Relaxed structures: Zr2GaSb3

In Zr2GaSb3, one Ga atom in 4 was replaced by Zn, Sn or Pb. All runs used one cell of 24 atoms, in which the atoms and the lattice relaxed.

Zr2GaSb3 (P-4m2), relaxed in GAM (VASP):
{"group": "P-4m2", "cell": {"a": 3.894, "c": 8.759}, "sites": [["Ga", "1a", 0, 0, 0], ["Sb", "1b", 0.5, 0.5, 0], ["Sb", "2g", 0, 0.5, 0.6103], ["Zr", "2g", 0, 0.5, 0.2568]]}

Zr2GaSb3 (P-4m2), relaxed in rVV10 (our DFT code):
{"group": "P-4m2", "cell": {"a": 3.991, "c": 8.829}, "sites": [["Ga", "1a", 0, 0, 0], ["Sb", "1b", 0.5, 0.5, 0], ["Sb", "2g", 0, 0.5, 0.6176], ["Zr", "2g", 0, 0.5, 0.2603]]}

Zr2GaSb3 (P-4m2), relaxed in r2SCAN+SOC (our DFT code):
{"group": "P-4m2", "cell": {"a": 3.93, "c": 8.779}, "sites": [["Ga", "1a", 0, 0, 0], ["Sb", "1b", 0.5, 0.5, 0], ["Sb", "2g", 0, 0.5, 0.6155], ["Zr", "2g", 0, 0.5, 0.2605]]}

Zr2GaSb3 (P-4m2), relaxed in HSE06 (our DFT code):
{"group": "P-4m2", "cell": {"a": 3.908, "c": 8.74}, "sites": [["Ga", "1a", 0, 0, 0], ["Sb", "1b", 0.5, 0.5, 0], ["Sb", "2g", 0, 0.5, 0.6153], ["Zr", "2g", 0, 0.5, 0.2608]]}

Zr2GaSb3 (P-4m2), relaxed in HISS (our DFT code):
{"group": "P-4m2", "cell": {"a": 3.894, "c": 8.746}, "sites": [["Ga", "1a", 0, 0, 0], ["Sb", "1b", 0.5, 0.5, 0], ["Sb", "2g", 0, 0.5, 0.6147], ["Zr", "2g", 0, 0.5, 0.2609]]}

Zn substituting for Ga in Zr2GaSb3 (P-4m2), 1 in 4, relaxed in r2SCAN (our DFT code):
{"group": "I-4m2", "cell": {"a": 7.865, "c": 17.523}, "sites": [["Ga", "2b", 0, 0, 0.5], ["Ga", "4f", 0, 0.5, 0.0005], ["Sb", "8g", 0.2473, 0.2473, 0], ["Sb", "8i", 0, 0.2489, 0.3085], ["Sb", "8i", 0, 0.2493, 0.8088], ["Zn", "2a", 0, 0, 0], ["Zr", "8i", 0, 0.2502, 0.6302], ["Zr", "8i", 0, 0.2543, 0.1316]]}

Zn substituting for Ga in Zr2GaSb3 (P-4m2), 1 in 4, relaxed in PBEsol (VASP):
{"group": "I-4m2", "cell": {"a": 7.795, "c": 17.298}, "sites": [["Ga", "2b", 0, 0, 0.5], ["Ga", "4f", 0, 0.5, 0.0004], ["Sb", "8g", 0.2472, 0.2472, 0], ["Sb", "8i", 0, 0.2489, 0.3084], ["Sb", "8i", 0, 0.2494, 0.8086], ["Zn", "2a", 0, 0, 0], ["Zr", "8i", 0, 0.2503, 0.6301], ["Zr", "8i", 0, 0.2536, 0.1314]]}

Zn substituting for Ga in Zr2GaSb3 (P-4m2), 1 in 4, relaxed in GAM (VASP):
{"group": "I-4m2", "cell": {"a": 7.786, "c": 17.527}, "sites": [["Ga", "2b", 0, 0, 0.5], ["Ga", "4f", 0, 0.5, 0], ["Sb", "8g", 0.2475, 0.2475, 0], ["Sb", "8i", 0, 0.2488, 0.3054], ["Sb", "8i", 0, 0.2497, 0.8056], ["Zn", "2a", 0, 0, 0], ["Zr", "8i", 0, 0.2503, 0.6284], ["Zr", "8i", 0, 0.2536, 0.1296]]}

Zn substituting for Ga in Zr2GaSb3 (P-4m2), 1 in 4, relaxed in rVV10 (our DFT code):
{"group": "I-4m2", "cell": {"a": 7.987, "c": 17.614}, "sites": [["Ga", "2b", 0, 0, 0.5], ["Ga", "4f", 0, 0.5, 0.0004], ["Sb", "8g", 0.2472, 0.2472, 0], ["Sb", "8i", 0, 0.2488, 0.3094], ["Sb", "8i", 0, 0.2491, 0.8097], ["Zn", "2a", 0, 0, 0], ["Zr", "8i", 0, 0.2505, 0.6301], ["Zr", "8i", 0, 0.2543, 0.1314]]}

Zn substituting for Ga in Zr2GaSb3 (P-4m2), 1 in 4, relaxed in r2SCAN+SOC (our DFT code):
{"group": "I-4m2", "cell": {"a": 7.867, "c": 17.521}, "sites": [["Ga", "2b", 0, 0, 0.5], ["Ga", "4f", 0, 0.5, 0.0005], ["Sb", "8g", 0.2473, 0.2473, 0], ["Sb", "8i", 0, 0.2488, 0.3085], ["Sb", "8i", 0, 0.2493, 0.8089], ["Zn", "2a", 0, 0, 0], ["Zr", "8i", 0, 0.2503, 0.6302], ["Zr", "8i", 0, 0.2544, 0.1316]]}

Zn substituting for Ga in Zr2GaSb3 (P-4m2), 1 in 4, relaxed in HSE06 (our DFT code):
{"group": "I-4m2", "cell": {"a": 7.827, "c": 17.448}, "sites": [["Ga", "2b", 0, 0, 0.5], ["Ga", "4f", 0, 0.5, 0.0005], ["Sb", "8g", 0.2477, 0.2477, 0], ["Sb", "8i", 0, 0.2489, 0.3084], ["Sb", "8i", 0, 0.2493, 0.8087], ["Zn", "2a", 0, 0, 0], ["Zr", "8i", 0, 0.2502, 0.6304], ["Zr", "8i", 0, 0.255, 0.1319]]}

Zn substituting for Ga in Zr2GaSb3 (P-4m2), 1 in 4, relaxed in HISS (our DFT code):
{"group": "I-4m2", "cell": {"a": 7.8, "c": 17.457}, "sites": [["Ga", "2b", 0, 0, 0.5], ["Ga", "4f", 0, 0.5, 0.0007], ["Sb", "8g", 0.2477, 0.2477, 0], ["Sb", "8i", 0, 0.2487, 0.3082], ["Sb", "8i", 0, 0.2494, 0.8085], ["Zn", "2a", 0, 0, 0], ["Zr", "8i", 0, 0.2502, 0.6304], ["Zr", "8i", 0, 0.2554, 0.132]]}

Sn substituting for Ga in Zr2GaSb3 (P-4m2), 1 in 4, relaxed in r2SCAN (our DFT code):
{"group": "I-4m2", "cell": {"a": 7.922, "c": 17.562}, "sites": [["Ga", "2b", 0, 0, 0.5], ["Ga", "4f", 0, 0.5, 0.5001], ["Sb", "8g", 0.2428, 0.2428, 0.5], ["Sb", "8i", 0, 0.249, 0.3071], ["Sb", "8i", 0, 0.2492, 0.8076], ["Sn", "2a", 0, 0, 0], ["Zr", "8i", 0, 0.251, 0.6308], ["Zr", "8i", 0, 0.2543, 0.1307]]}

Sn substituting for Ga in Zr2GaSb3 (P-4m2), 1 in 4, relaxed in PBEsol (VASP):
{"group": "I-4m2", "cell": {"a": 7.853, "c": 17.342}, "sites": [["Ga", "2b", 0, 0, 0.5], ["Ga", "4f", 0, 0.5, 0.5003], ["Sb", "8g", 0.2427, 0.2427, 0.5], ["Sb", "8i", 0, 0.2489, 0.307], ["Sb", "8i", 0, 0.2491, 0.8076], ["Sn", "2a", 0, 0, 0], ["Zr", "8i", 0, 0.251, 0.6307], ["Zr", "8i", 0, 0.2544, 0.1303]]}

Sn substituting for Ga in Zr2GaSb3 (P-4m2), 1 in 4, relaxed in GAM (VASP):
{"group": "I-4m2", "cell": {"a": 7.868, "c": 17.485}, "sites": [["Ga", "2b", 0, 0, 0.5], ["Ga", "4f", 0, 0.5, 0.5015], ["Sb", "8g", 0.2427, 0.2427, 0.5], ["Sb", "8i", 0, 0.2484, 0.8066], ["Sb", "8i", 0, 0.2487, 0.3053], ["Sn", "2a", 0, 0, 0], ["Zr", "8i", 0, 0.2504, 0.6292], ["Zr", "8i", 0, 0.2556, 0.1285]]}

Sn substituting for Ga in Zr2GaSb3 (P-4m2), 1 in 4, relaxed in rVV10 (our DFT code):
{"group": "I-4m2", "cell": {"a": 8.046, "c": 17.663}, "sites": [["Ga", "2b", 0, 0, 0.5], ["Ga", "4f", 0, 0.5, 0.5001], ["Sb", "8g", 0.2429, 0.2429, 0.5], ["Sb", "8i", 0, 0.2489, 0.3081], ["Sb", "8i", 0, 0.2491, 0.8087], ["Sn", "2a", 0, 0, 0], ["Zr", "8i", 0, 0.2512, 0.6307], ["Zr", "8i", 0, 0.2546, 0.1305]]}

Sn substituting for Ga in Zr2GaSb3 (P-4m2), 1 in 4, relaxed in r2SCAN+SOC (our DFT code):
{"group": "I-4m2", "cell": {"a": 7.924, "c": 17.56}, "sites": [["Ga", "2b", 0, 0, 0.5], ["Ga", "4f", 0, 0.5, 0.5], ["Sb", "8g", 0.2428, 0.2428, 0.5], ["Sb", "8i", 0, 0.249, 0.3072], ["Sb", "8i", 0, 0.2492, 0.8077], ["Sn", "2a", 0, 0, 0], ["Zr", "8i", 0, 0.251, 0.6308], ["Zr", "8i", 0, 0.2543, 0.1307]]}

Sn substituting for Ga in Zr2GaSb3 (P-4m2), 1 in 4, relaxed in HSE06 (our DFT code):
{"group": "I-4m2", "cell": {"a": 7.876, "c": 17.488}, "sites": [["Ga", "2b", 0, 0, 0.5], ["Ga", "4f", 0, 0.5, 0.5002], ["Sb", "8g", 0.243, 0.243, 0.5], ["Sb", "8i", 0, 0.249, 0.307], ["Sb", "8i", 0, 0.2492, 0.8075], ["Sn", "2a", 0, 0, 0], ["Zr", "8i", 0, 0.2511, 0.6309], ["Zr", "8i", 0, 0.2541, 0.1308]]}

Sn substituting for Ga in Zr2GaSb3 (P-4m2), 1 in 4, relaxed in HISS (our DFT code):
{"group": "I-4m2", "cell": {"a": 7.848, "c": 17.493}, "sites": [["Ga", "2b", 0, 0, 0.5], ["Ga", "4f", 0, 0.5, 0.5001], ["Sb", "8g", 0.243, 0.243, 0.5], ["Sb", "8i", 0, 0.2489, 0.3069], ["Sb", "8i", 0, 0.2492, 0.8073], ["Sn", "2a", 0, 0, 0], ["Zr", "8i", 0, 0.2512, 0.631], ["Zr", "8i", 0, 0.2542, 0.1309]]}

Pb substituting for Ga in Zr2GaSb3 (P-4m2), 1 in 4, relaxed in r2SCAN (our DFT code):
{"group": "I-4m2", "cell": {"a": 7.95, "c": 17.575}, "sites": [["Ga", "2b", 0, 0, 0.5], ["Ga", "4f", 0, 0.5, 0.0003], ["Pb", "2a", 0, 0, 0], ["Sb", "8g", 0.24, 0.24, 0.5], ["Sb", "8i", 0, 0.2483, 0.307], ["Sb", "8i", 0, 0.2487, 0.808], ["Zr", "8i", 0, 0.2513, 0.6311], ["Zr", "8i", 0, 0.2566, 0.1313]]}

Pb substituting for Ga in Zr2GaSb3 (P-4m2), 1 in 4, relaxed in PBEsol (VASP):
{"group": "I-4m2", "cell": {"a": 7.876, "c": 17.351}, "sites": [["Ga", "2b", 0, 0, 0.5], ["Ga", "4f", 0, 0.5, 0.5002], ["Pb", "2a", 0, 0, 0], ["Sb", "8g", 0.2402, 0.2402, 0.5], ["Sb", "8i", 0, 0.2481, 0.3069], ["Sb", "8i", 0, 0.2484, 0.808], ["Zr", "8i", 0, 0.2514, 0.6309], ["Zr", "8i", 0, 0.2567, 0.1309]]}

Pb substituting for Ga in Zr2GaSb3 (P-4m2), 1 in 4, relaxed in GAM (VASP):
{"group": "I-4m2", "cell": {"a": 7.906, "c": 17.505}, "sites": [["Ga", "2b", 0, 0, 0.5], ["Ga", "4f", 0, 0.5, 0.5019], ["Pb", "2a", 0, 0, 0], ["Sb", "8g", 0.2396, 0.2396, 0.5], ["Sb", "8i", 0, 0.2476, 0.3054], ["Sb", "8i", 0, 0.2477, 0.807], ["Zr", "8i", 0, 0.2505, 0.6295], ["Zr", "8i", 0, 0.2593, 0.1293]]}

Pb substituting for Ga in Zr2GaSb3 (P-4m2), 1 in 4, relaxed in rVV10 (our DFT code):
{"group": "I-4m2", "cell": {"a": 8.075, "c": 17.673}, "sites": [["Ga", "2b", 0, 0, 0.5], ["Ga", "4f", 0, 0.5, 0.0002], ["Pb", "2a", 0, 0, 0], ["Sb", "8g", 0.2402, 0.2402, 0.5], ["Sb", "8i", 0, 0.248, 0.3081], ["Sb", "8i", 0, 0.2485, 0.8091], ["Zr", "8i", 0, 0.2515, 0.631], ["Zr", "8i", 0, 0.2575, 0.1313]]}

Pb substituting for Ga in Zr2GaSb3 (P-4m2), 1 in 4, relaxed in r2SCAN+SOC (our DFT code):
{"group": "I-4m2", "cell": {"a": 7.951, "c": 17.561}, "sites": [["Ga", "2b", 0, 0, 0.5], ["Ga", "4f", 0, 0.5, 0.0002], ["Pb", "2a", 0, 0, 0], ["Sb", "8g", 0.24, 0.24, 0.5], ["Sb", "8i", 0, 0.2485, 0.3071], ["Sb", "8i", 0, 0.2486, 0.8081], ["Zr", "8i", 0, 0.2514, 0.6311], ["Zr", "8i", 0, 0.2565, 0.1312]]}

Pb substituting for Ga in Zr2GaSb3 (P-4m2), 1 in 4, relaxed in HSE06 (our DFT code):
{"group": "I-4m2", "cell": {"a": 7.903, "c": 17.494}, "sites": [["Ga", "2b", 0, 0, 0.5], ["Ga", "4f", 0, 0.5, 0.0001], ["Pb", "2a", 0, 0, 0], ["Sb", "8g", 0.2403, 0.2403, 0.5], ["Sb", "8i", 0, 0.2483, 0.3067], ["Sb", "8i", 0, 0.2486, 0.8077], ["Zr", "8i", 0, 0.2515, 0.6311], ["Zr", "8i", 0, 0.2563, 0.1313]]}

Pb substituting for Ga in Zr2GaSb3 (P-4m2), 1 in 4, relaxed in HISS (our DFT code):
{"group": "I-4m2", "cell": {"a": 7.875, "c": 17.491}, "sites": [["Ga", "2b", 0, 0, 0.5], ["Ga", "4f", 0, 0.5, 0.0002], ["Pb", "2a", 0, 0, 0], ["Sb", "8g", 0.2403, 0.2403, 0.5], ["Sb", "8i", 0, 0.2483, 0.3065], ["Sb", "8i", 0, 0.2486, 0.8075], ["Zr", "8i", 0, 0.2515, 0.6311], ["Zr", "8i", 0, 0.2563, 0.1314]]}
